Relaxed surfaces of HfTeO4 (P21/c)

Miller indices refer to the conventional cell with roughly a = 8.5 Å, b = 4.8 Å, c = 7.5 Å, beta = 92.0°. A slab's termination, or an adsorbate's site, needn't be the most stable one. Unless it was free, the lattice is the bulk crystal's, which may come from another functional.

A (100) slab (8 Hf, 32 O and 8 Te atoms), relaxed in r2SCAN+rVV10:
48
Lattice="4.9326 0 0 0 7.5294 0 0 0 29.0045" pbc="T T F"
Te 3.67 0.692 7.505
Te 3.729 4.457 7.505
O 2.509 2.129 7.794
O 0.122 3.157 7.78
O 4.89 5.893 7.794
O 2.344 6.922 7.78
O 4.639 0.592 9.158
O 2.76 4.356 9.158
Hf 1.21 2.831 9.514
Hf 1.256 6.595 9.514
O 1.958 1.04 10.145
O 0.508 4.805 10.145
O 4.415 2.656 10.607
O 2.984 6.421 10.607
Hf 3.679 0.864 11.234
Hf 3.72 4.629 11.234
O 2.153 3.128 11.568
O 0.313 6.892 11.568
O 2.597 0.537 12.999
O 0.032 1.587 12.957
O 4.802 4.301 12.999
O 2.435 5.352 12.957
Te 1.226 2.998 13.254
Te 1.24 6.763 13.254
Te 3.692 0.684 15.751
Te 3.707 4.448 15.751
O 2.498 2.095 16.048
O 0.13 3.145 16.006
O 4.901 5.86 16.048
O 2.336 6.91 16.006
O 4.619 0.554 17.436
O 2.78 4.319 17.436
Hf 1.213 2.818 17.77
Hf 1.254 6.582 17.77
O 1.949 1.025 18.398
O 0.518 4.79 18.398
O 4.424 2.641 18.859
O 2.975 6.406 18.859
Hf 3.676 0.851 19.49
Hf 3.723 4.616 19.49
O 2.173 3.09 19.847
O 0.293 6.855 19.847
O 2.589 0.524 21.225
O 0.043 1.553 21.21
O 4.81 4.289 21.225
O 2.424 5.318 21.21
Te 1.204 2.99 21.5
Te 1.262 6.755 21.5

A (100) slab (12 Hf, 48 O and 12 Te atoms), relaxed in r2SCAN+rVV10 with the first 24 atoms held:
72
Lattice="4.9326 0 0 0 7.5294 0 0 0 37.2517" pbc="T T F"
Te 3.693 0.683 15.747
Te 3.706 4.448 15.747
O 2.496 2.092 16.047
O 0.128 3.144 16.003
O 4.903 5.857 16.047
O 2.338 6.909 16.003
O 4.622 0.554 17.432
O 2.777 4.319 17.432
Hf 1.214 2.811 17.769
Hf 1.253 6.576 17.769
O 1.954 1.02 18.397
O 0.512 4.784 18.397
O 4.42 2.635 18.854
O 2.978 6.399 18.854
Hf 3.68 0.843 19.483
Hf 3.719 4.608 19.483
O 2.156 3.1 19.82
O 0.31 6.865 19.82
O 2.594 0.51 21.249
O 0.03 1.562 21.205
O 4.804 4.275 21.249
O 2.436 5.327 21.205
Te 1.226 2.971 21.505
Te 1.24 6.736 21.505
Te 3.67 0.692 7.505
Te 3.729 4.457 7.505
O 2.509 2.129 7.794
O 0.122 3.157 7.78
O 4.89 5.893 7.794
O 2.344 6.922 7.78
O 4.639 0.592 9.158
O 2.76 4.356 9.158
Hf 1.21 2.831 9.514
Hf 1.256 6.595 9.514
O 1.958 1.04 10.145
O 0.508 4.805 10.145
O 4.415 2.656 10.607
O 2.984 6.421 10.607
Hf 3.679 0.864 11.234
Hf 3.72 4.629 11.234
O 2.153 3.128 11.568
O 0.313 6.892 11.568
O 2.597 0.537 12.999
O 0.032 1.587 12.957
O 4.802 4.301 12.999
O 2.435 5.352 12.957
Te 1.226 2.998 13.254
Te 1.24 6.763 13.254
Te 3.692 0.656 23.998
Te 3.707 4.421 23.998
O 2.498 2.067 24.295
O 0.13 3.118 24.253
O 4.901 5.832 24.295
O 2.336 6.882 24.253
O 4.619 0.527 25.683
O 2.78 4.291 25.683
Hf 1.213 2.79 26.018
Hf 1.254 6.555 26.018
O 1.949 0.998 26.645
O 0.518 4.762 26.645
O 4.424 2.614 27.106
O 2.975 6.379 27.106
Hf 3.676 0.824 27.738
Hf 3.723 4.588 27.738
O 2.173 3.063 28.094
O 0.293 6.827 28.094
O 2.589 0.497 29.472
O 0.043 1.526 29.458
O 4.81 4.262 29.472
O 2.424 5.29 29.458
Te 1.204 2.962 29.747
Te 1.262 6.727 29.747
